Relaxed point defects in Ba2Cu2ZrS5 (C2/m)

Each is one defect in a periodic cell, named by the atoms that it adds and removes. Nearby atoms may have rearranged, and its site needn't be the most stable one. Unless it was free, the lattice is the bulk crystal's, which may come from another functional.

Zr in place of one Cu atom (Ba10Cu9S25Zr6, charge +3), relaxed in r2SCAN:
50
Lattice="3.9883 -3.9549 -8.2647 -2.852 5.9324 -8.2374 6.8403 9.8873 -0.0273" pbc="T T T"
S 6.263 9.9 -16.053
Ba 4.357 4 -14.241
Cu 0.676 3.955 -14.054
Cu 7.516 9.927 -14.111
S 1.925 1.982 -13.992
S 1.896 5.928 -14.003
Ba 4.404 7.892 -14.025
S 5.97 5.83 -12.412
S 5.974 9.865 -12.4
S 3.178 -0.115 -10.763
S 3.177 4.063 -10.753
Ba 7.546 7.845 -10.75
Ba 0.548 1.979 -10.665
Zr 4.353 1.976 -10.745
Ba 0.701 5.985 -10.708
Cu 4.517 5.972 -10.665
S 3.274 7.891 -10.718
S 3.292 11.854 -10.735
Cu 4.479 9.848 -10.641
S 5.728 1.984 -8.77
S -1.155 3.961 -8.713
S 5.704 5.921 -8.699
S 5.717 9.885 -8.693
Zr 4.051 7.999 -8.274
Zr 3.952 11.876 -8.232
Zr 4.004 15.751 -8.245
Zr 3.935 -0.192 -8.082
Zr 3.963 4.136 -8.088
S 2.396 1.977 -7.917
S 2.272 5.946 -7.792
S 9.112 7.88 -7.797
S 2.282 9.899 -7.816
Ba 0.32 3.882 -5.971
Cu 3.519 1.964 -5.927
Cu 3.527 5.933 -5.85
Cu 3.503 9.907 -5.866
S 4.738 3.955 -5.757
Ba 7.208 5.959 -5.794
S 4.703 7.91 -5.781
Ba 7.152 9.889 -5.765
S 4.702 11.873 -5.786
S 2.019 2.063 -4.188
S 1.989 5.895 -4.195
S 1.997 -1.934 -4.132
Cu 0.522 1.917 -2.481
Ba 3.773 3.929 -2.458
Ba 3.767 7.938 -2.48
S 6.12 9.897 -2.479
Cu 7.303 7.914 -2.442
S 1.684 1.99 -0.494
